Relaxed structures from a DFT study of Si on W's site at the 1/2⟨111⟩ edge dislocation in W (Im-3m)

They can include metastable forms and reference structures, such as a clean host or a free molecule. Learned potentials proposed many of the starting structures, and made any amorphous part.

The defect in the dipole's cell (SiW608), relaxed in PBEsol with the first 428 atoms held:
609
Lattice="39.8148 0 0 0.4843 31.2347 -2.5757 0 0 7.7272" pbc="T T T"
W 19.298 15.622 -1.289
W 0.711 15.689 -1.291
W 3.355 15.82 -1.294
W 16.659 15.759 -1.286
W 6.01 15.929 -1.294
W 14.012 15.882 -1.284
W 8.679 15.984 -1.291
W 11.351 15.967 -1.287
W 0.592 20.234 -1.29
W 3.272 20.339 -1.292
W 16.762 20.297 -1.286
W 5.967 20.417 -1.292
W 11.377 20.444 -1.288
W 14.076 20.389 -1.286
W 8.672 20.455 -1.29
W 0.388 24.712 -1.285
W 3.152 24.807 -1.289
W 16.925 24.777 -1.291
W 5.909 24.88 -1.291
W 8.663 24.918 -1.29
W 11.415 24.911 -1.289
W 14.168 24.861 -1.289
W 19.92 29.047 -1.291
W 40.011 29.091 -1.287
W 3.028 29.21 -1.289
W 17.08 29.177 -1.29
W 5.849 29.31 -1.29
W 14.257 29.289 -1.29
W 8.653 29.368 -1.291
W 11.45 29.361 -1.29
W 5.374 9.097 -0.057
W 7.901 9.272 -0.063
W 0.574 0.068 -0.001
W 17.627 0.074 -0.002
W 3.426 0.197 -0.001
W 14.772 0.211 -0.003
W 6.273 0.311 -0.003
W 11.928 0.324 0
W 9.102 0.365 -0.002
W 26.237 4.12 -0.001
W 29.012 4.095 0
W 31.789 4.123 0.001
W 23.455 4.192 0
W 34.573 4.195 0
W 20.657 4.295 0.002
W 37.372 4.295 -0.003
W 0.37 4.408 -0.006
W 17.84 4.415 0.005
W 3.21 4.536 -0.01
W 14.991 4.553 0.006
W 6.105 4.687 -0.01
W 12.079 4.715 -0.001
W 9.093 4.819 0
W 23.569 8.638 -0.002
W 26.292 8.576 -0.002
W 29.019 8.553 -0.001
W 31.748 8.574 0.001
W 34.474 8.634 0.002
W 20.855 8.729 0.001
W 37.193 8.722 -0.002
W 18.154 8.838 0.008
W 39.901 8.827 -0.008
W 2.76 8.949 -0.023
W 15.489 8.968 0.026
W 10.375 9.293 0.041
W 37.052 13.234 0.002
W 21.007 13.252 -0.003
W 18.364 13.384 -0.001
W 39.701 13.363 0
W 2.523 13.502 -0.004
W 15.731 13.528 0.002
W 5.157 13.643 -0.005
W 7.801 13.742 -0.004
W 13.098 13.666 0.002
W 10.452 13.753 0
W 18.472 17.949 0.001
W 39.592 17.923 -0.003
W 2.43 18.047 -0.005
W 5.097 18.148 -0.005
W 15.82 18.071 0.002
W 7.779 18.21 -0.003
W 10.468 18.217 0
W 13.151 18.166 0.002
W 2.308 22.552 -0.002
W 5.031 22.632 -0.004
W 15.933 22.578 -0.001
W 7.758 22.681 -0.003
W 10.486 22.687 -0.001
W 13.212 22.651 0
W 18.875 26.91 -0.005
W 39.164 26.873 0.003
W 2.158 26.983 0
W 16.072 27.02 -0.002
W 4.952 27.076 -0.002
W 7.733 27.134 -0.003
W 10.508 27.145 -0.002
W 13.285 27.104 -0.001
W 21.919 31.124 0
W 36.119 31.087 -0.002
W 38.972 31.217 -0.001
W 12.895 9.13 0.063
W 7.845 6.914 1.249
W 25.276 1.925 1.288
W 28.078 1.872 1.288
W 30.875 1.887 1.288
W 22.458 2.027 1.288
W 33.685 1.962 1.288
W 36.509 2.071 1.286
W 19.623 2.152 1.289
W 39.346 2.193 1.285
W 2.385 2.325 1.284
W 16.77 2.29 1.288
W 13.895 2.44 1.286
W 5.261 2.468 1.286
W 8.141 2.579 1.282
W 11.014 2.568 1.288
W 28.098 6.325 1.287
W 30.85 6.332 1.288
W 22.591 6.436 1.289
W 25.346 6.362 1.287
W 33.605 6.383 1.288
W 19.829 6.534 1.292
W 36.365 6.465 1.286
W 17.058 6.646 1.3
W 39.13 6.564 1.281
W 2.091 6.674 1.271
W 4.908 6.789 1.259
W 14.248 6.765 1.31
W 11.331 6.902 1.325
W 25.418 10.831 1.284
W 28.12 10.79 1.286
W 30.826 10.796 1.288
W 33.528 10.847 1.29
W 22.728 10.913 1.284
W 36.219 10.936 1.29
W 20.054 11.022 1.287
W 38.894 11.047 1.287
W 17.401 11.149 1.293
W 1.731 11.175 1.279
W 4.355 11.326 1.27
W 14.775 11.3 1.302
W 6.958 11.479 1.267
W 9.565 11.543 1.288
W 12.173 11.461 1.306
W 38.766 15.598 1.287
W 1.592 15.734 1.284
W 17.539 15.714 1.289
W 14.896 15.844 1.292
W 4.239 15.86 1.281
W 12.24 15.945 1.29
W 6.899 15.955 1.283
W 9.57 15.986 1.287
W 1.483 20.271 1.284
W 17.653 20.261 1.288
W 4.169 20.369 1.283
W 6.868 20.435 1.285
W 12.278 20.431 1.289
W 14.973 20.361 1.29
W 9.574 20.457 1.287
W 1.309 24.746 1.289
W 17.845 24.745 1.283
W 4.072 24.835 1.286
W 15.086 24.836 1.286
W 6.828 24.898 1.285
W 9.58 24.921 1.286
W 12.332 24.899 1.287
W 38.115 29.006 1.289
W 1.141 29.131 1.288
W 18.025 29.135 1.285
W 3.97 29.246 1.286
W 6.786 29.336 1.285
W 12.383 29.343 1.285
W 15.196 29.255 1.286
W 9.586 29.374 1.285
W 3.644 8.994 2.544
W 6.228 9.16 2.504
W 8.746 9.3 2.54
W 18.579 0.028 2.575
W 1.525 0.112 2.575
W 4.377 0.238 2.574
W 15.724 0.166 2.573
W 7.218 0.338 2.571
W 12.874 0.291 2.574
W 10.042 0.362 2.574
W 27.163 4.106 2.575
W 29.937 4.099 2.576
W 32.716 4.143 2.576
W 24.384 4.164 2.575
W 35.505 4.226 2.575
W 21.591 4.258 2.577
W 38.308 4.331 2.572
W 1.313 4.449 2.568
W 18.781 4.373 2.579
W 15.946 4.505 2.583
W 4.167 4.583 2.566
W 7.089 4.737 2.574
W 13.058 4.661 2.581
W 10.076 4.81 2.566
W 24.476 8.614 2.573
W 27.2 8.563 2.574
W 29.928 8.555 2.576
W 32.656 8.59 2.577
W 21.758 8.696 2.575
W 35.381 8.661 2.577
W 19.052 8.8 2.581
W 38.098 8.755 2.572
W 0.982 8.865 2.564
W 16.375 8.921 2.593
W 13.754 9.07 2.625
W 11.222 9.255 2.642
W 21.891 13.211 2.572
W 19.244 13.339 2.574
W 37.936 13.276 2.577
W 0.766 13.408 2.574
W 16.608 13.479 2.577
W 3.401 13.55 2.571
W 13.976 13.623 2.578
W 6.037 13.683 2.571
W 11.336 13.732 2.577
W 8.685 13.758 2.573
W 0.66 17.966 2.572
W 16.705 18.033 2.577
W 3.317 18.084 2.57
W 14.043 18.138 2.578
W 5.99 18.174 2.571
W 8.675 18.219 2.573
W 11.364 18.205 2.576
W 0.498 22.487 2.577
W 16.838 22.548 2.574
W 3.215 22.581 2.572
W 14.12 22.63 2.576
W 5.939 22.653 2.572
W 8.667 22.688 2.573
W 11.395 22.68 2.575
W 40.102 26.911 2.577
W 3.09 27.016 2.574
W 17.005 26.986 2.572
W 5.88 27.1 2.573
W 8.658 27.144 2.573
W 11.433 27.137 2.574
W 14.212 27.08 2.574
W 22.871 31.078 2.576
W 37.07 31.13 2.574
W 20.015 31.216 2.575
W 3.022 6.712 3.841
W 5.87 6.835 3.829
W 5.223 11.382 3.842
W 7.826 11.514 3.846
W 26.212 1.9 3.864
W 29.01 1.869 3.864
W 31.81 1.906 3.864
W 23.399 1.989 3.863
W 34.625 1.996 3.863
W 20.57 2.109 3.864
W 37.454 2.111 3.861
W 0.48 2.236 3.86
W 17.724 2.243 3.864
W 3.342 2.372 3.86
W 14.856 2.39 3.862
W 6.223 2.512 3.862
W 11.973 2.532 3.86
W 9.099 2.584 3.859
W 26.263 6.345 3.862
W 29.015 6.322 3.863
W 31.768 6.345 3.864
W 23.51 6.408 3.863
W 34.524 6.407 3.863
W 20.75 6.499 3.866
W 37.286 6.497 3.86
W 0.238 6.599 3.854
W 17.984 6.607 3.872
W 15.193 6.724 3.884
W 8.96 6.919 3.85
W 12.319 6.864 3.899
W 26.318 10.813 3.861
W 29.022 10.786 3.862
W 31.728 10.808 3.864
W 23.624 10.882 3.859
W 34.427 10.874 3.866
W 20.943 10.983 3.861
W 37.113 10.971 3.865
W 18.283 11.105 3.866
W 39.78 11.088 3.86
W 2.609 11.222 3.852
W 15.648 11.246 3.874
W 13.041 11.413 3.883
W 10.437 11.53 3.874
W 39.646 15.643 3.862
W 18.419 15.668 3.863
W 2.473 15.778 3.858
W 15.778 15.802 3.867
W 5.124 15.897 3.857
W 13.127 15.916 3.867
W 7.788 15.974 3.86
W 10.46 15.981 3.864
W 2.377 20.306 3.859
W 15.868 20.331 3.865
W 5.068 20.395 3.859
W 7.77 20.447 3.861
W 13.178 20.412 3.865
W 10.476 20.453 3.863
W 2.231 24.778 3.863
W 16.005 24.808 3.861
W 4.99 24.859 3.861
W 7.746 24.911 3.861
W 10.498 24.919 3.862
W 13.25 24.882 3.862
W 39.063 29.049 3.864
W 18.971 29.092 3.86
W 2.086 29.171 3.863
W 16.137 29.217 3.861
W 4.91 29.28 3.861
W 13.319 29.319 3.861
W 7.72 29.356 3.861
W 10.518 29.371 3.861
W 16.676 0.12 5.149
W 5.325 0.277 5.149
W 13.822 0.253 5.149
W 8.161 0.356 5.148
W 36.438 4.259 5.149
W 39.246 4.369 5.146
W 2.259 4.491 5.142
W 5.133 4.634 5.141
W 11.078 4.768 5.137
W 25.384 8.593 5.149
W 39.001 8.79 5.146
W 1.873 8.905 5.135
W 4.513 9.043 5.108
W 7.064 9.223 5.073
W 20.125 13.295 5.148
W 1.645 13.455 5.149
W 4.278 13.598 5.146
W 6.918 13.717 5.147
W 1.544 18.008 5.147
W 4.206 18.118 5.146
W 6.884 18.195 5.147
W 17.742 22.515 5.148
W 4.122 22.608 5.147
W 6.848 22.669 5.148
W 17.939 26.949 5.147
W 6.806 27.119 5.148
W 9.583 27.148 5.149
W 15.141 27.052 5.149
W 39.438 0.025 5.15
W 2.475 0.155 5.151
W 10.984 0.347 5.151
W 25.311 4.14 5.151
W 28.088 4.098 5.151
W 30.863 4.108 5.152
W 22.524 4.224 5.152
W 33.644 4.167 5.151
W 19.72 4.334 5.154
W 16.896 4.459 5.158
W 14.028 4.606 5.156
W 8.095 4.783 5.159
W 28.11 8.556 5.15
W 30.838 8.562 5.152
W 33.565 8.611 5.153
W 22.663 8.666 5.15
W 36.287 8.69 5.151
W 19.952 8.763 5.154
W 17.263 8.878 5.163
W 14.616 9.017 5.187
W 12.057 9.2 5.225
W 9.556 9.3 5.156
W 36.167 13.195 5.154
W 38.819 13.319 5.152
W 17.486 13.431 5.151
W 14.854 13.577 5.154
W 12.218 13.703 5.154
W 9.568 13.762 5.15
W 17.589 17.992 5.153
W 14.932 18.106 5.154
W 9.572 18.221 5.15
W 12.259 18.189 5.153
W 1.403 22.52 5.151
W 15.027 22.606 5.151
W 9.577 22.69 5.15
W 12.304 22.668 5.151
W 1.223 26.947 5.152
W 4.022 27.047 5.15
W 12.358 27.123 5.15
W 35.168 31.045 5.15
W 20.968 31.17 5.151
W 38.021 31.173 5.15
W 27.145 1.883 6.44
W 29.943 1.875 6.44
W 32.746 1.932 6.439
W 24.338 1.955 6.439
W 35.567 2.032 6.438
W 21.515 2.067 6.44
W 18.675 2.197 6.44
W 38.399 2.151 6.436
W 1.431 2.28 6.436
W 15.814 2.339 6.439
W 4.301 2.42 6.437
W 12.933 2.49 6.436
W 7.182 2.55 6.436
W 10.057 2.582 6.439
W 27.181 6.332 6.438
W 29.933 6.325 6.439
W 24.428 6.383 6.439
W 32.686 6.362 6.44
W 35.444 6.435 6.438
W 21.671 6.467 6.441
W 38.208 6.53 6.435
W 1.163 6.636 6.426
W 18.907 6.569 6.446
W 3.961 6.749 6.413
W 6.849 6.882 6.393
W 27.219 10.799 6.437
W 29.924 10.788 6.439
W 32.629 10.825 6.441
W 21.835 10.947 6.436
W 24.52 10.855 6.435
W 35.324 10.903 6.442
W 38.005 11.008 6.439
W 0.849 11.131 6.433
W 19.167 11.063 6.44
W 16.523 11.196 6.447
W 3.483 11.273 6.424
W 6.089 11.435 6.417
W 8.694 11.537 6.429
W 16.128 6.685 6.456
W 13.293 6.811 6.466
W 10.273 6.922 6.451
W 13.906 11.357 6.457
W 11.304 11.501 6.455
W 29.899 19.71 -1.271
W 27.305 19.753 -1.302
W 32.498 19.82 -1.261
W 24.696 19.893 -1.31
W 35.105 19.978 -1.272
W 22.08 20.053 -1.298
W 37.743 20.113 -1.283
W 19.431 20.182 -1.291
W 28.373 24.25 -1.271
W 25.318 24.429 -1.317
W 31.754 24.365 -1.254
W 34.63 24.492 -1.262
W 22.475 24.559 -1.305
W 37.43 24.606 -1.277
W 19.692 24.674 -1.297
W 28.541 28.65 -1.291
W 25.667 28.75 -1.288
W 31.408 28.686 -1.286
W 34.291 28.821 -1.288
W 22.784 28.902 -1.289
W 37.162 28.961 -1.287
W 26.59 22.067 -0.084
W 29.024 13.024 -0.001
W 31.712 13.05 0.001
W 23.665 13.14 -0.005
W 26.338 13.057 -0.003
W 34.389 13.127 0.003
W 26.379 17.541 -0.006
W 29.028 17.481 -0.001
W 31.678 17.528 0.004
W 23.745 17.673 -0.006
W 34.314 17.652 0.005
W 21.113 17.816 -0.002
W 36.949 17.79 0.002
Si 29.034 21.887 -0.014
W 24.005 22.23 -0.041
W 34.055 22.203 0.045
W 36.714 22.339 0.015
W 21.341 22.367 -0.015
W 18.649 22.48 -0.006
W 39.406 22.451 0.005
W 30.498 26.444 -0.01
W 27.526 26.459 0.007
W 24.577 26.634 -0.006
W 33.456 26.607 0.007
W 21.704 26.784 -0.008
W 36.333 26.75 0.007
W 27.612 30.892 -0.002
W 30.433 30.883 0.002
W 24.775 30.988 0
W 33.267 30.963 0
W 31.475 22.045 0.086
W 25.471 15.332 1.283
W 28.135 15.264 1.286
W 30.808 15.271 1.29
W 33.471 15.35 1.292
W 22.819 15.444 1.283
W 36.122 15.467 1.29
W 20.179 15.577 1.286
W 28.162 19.718 1.269
W 30.755 19.738 1.301
W 25.563 19.84 1.261
W 33.365 19.869 1.309
W 22.956 20.005 1.272
W 35.98 20.026 1.298
W 20.316 20.141 1.282
W 38.629 20.155 1.29
W 29.609 24.246 1.261
W 26.277 24.383 1.257
W 32.71 24.405 1.32
W 23.409 24.518 1.264
W 35.567 24.53 1.307
W 20.615 24.637 1.276
W 38.354 24.643 1.296
W 29.495 28.646 1.291
W 26.628 28.704 1.287
W 32.368 28.727 1.287
W 23.744 28.853 1.288
W 35.251 28.869 1.288
W 20.873 29 1.285
W 27.394 21.987 2.482
W 24.858 22.177 2.523
W 27.232 13.04 2.573
W 29.92 13.025 2.576
W 24.553 13.105 2.571
W 32.606 13.07 2.578
W 35.278 13.16 2.578
W 27.262 17.516 2.57
W 29.913 17.487 2.578
W 24.623 17.627 2.569
W 32.553 17.57 2.579
W 35.192 17.697 2.579
W 21.991 17.769 2.572
W 37.828 17.836 2.576
W 19.354 17.906 2.576
W 29.853 21.935 2.607
W 22.232 22.325 2.551
W 34.941 22.252 2.605
W 19.547 22.444 2.57
W 37.608 22.378 2.587
W 28.522 26.412 2.575
W 31.486 26.49 2.57
W 25.545 26.581 2.573
W 22.655 26.738 2.568
W 34.42 26.657 2.581
W 37.28 26.793 2.582
W 19.816 26.87 2.57
W 28.552 30.878 2.576
W 31.375 30.901 2.578
W 25.723 30.95 2.575
W 34.217 31.002 2.575
W 32.356 22.081 2.654
W 26.424 19.784 3.837
W 23.826 19.949 3.845
W 27.281 24.33 3.831
W 24.357 24.477 3.839
W 21.544 24.598 3.848
W 26.355 15.3 3.86
W 29.026 15.262 3.863
W 31.698 15.29 3.866
W 23.701 15.404 3.858
W 34.356 15.386 3.868
W 21.058 15.532 3.86
W 37.004 15.51 3.865
W 29.03 19.697 3.862
W 31.636 19.769 3.89
W 34.235 19.922 3.883
W 21.199 20.097 3.855
W 36.86 20.07 3.872
W 18.544 20.223 3.863
W 39.515 20.195 3.863
W 30.738 24.316 3.897
W 33.678 24.453 3.89
W 36.5 24.568 3.88
W 18.769 24.71 3.857
W 39.279 24.677 3.869
W 27.587 28.668 3.861
W 30.45 28.658 3.867
W 24.707 28.799 3.865
W 33.328 28.772 3.861
W 36.207 28.916 3.864
W 21.828 28.952 3.862
W 28.129 13.028 5.15
W 25.445 13.079 5.147
W 22.777 13.174 5.147
W 28.143 17.491 5.148
W 25.505 17.587 5.147
W 22.869 17.72 5.147
W 28.212 21.938 5.105
W 25.708 22.11 5.078
W 23.116 22.279 5.124
W 20.447 22.407 5.14
W 23.613 26.687 5.146
W 20.758 26.828 5.145
W 26.67 30.916 5.15
W 30.817 13.035 5.152
W 33.5 13.094 5.155
W 30.794 17.506 5.156
W 33.435 17.608 5.157
W 36.07 17.744 5.155
W 20.234 17.861 5.151
W 38.709 17.88 5.15
W 30.669 21.972 5.244
W 33.203 22.151 5.209
W 35.823 22.297 5.177
W 38.508 22.415 5.157
W 29.506 26.404 5.154
W 26.54 26.51 5.155
W 32.485 26.557 5.153
W 35.381 26.706 5.159
W 38.223 26.833 5.156
W 29.494 30.874 5.151
W 32.321 30.93 5.153
W 23.824 31.031 5.152
W 27.246 15.278 6.435
W 29.917 15.261 6.439
W 32.584 15.32 6.442
W 24.585 15.365 6.434
W 35.24 15.425 6.443
W 21.938 15.488 6.435
W 37.884 15.555 6.44
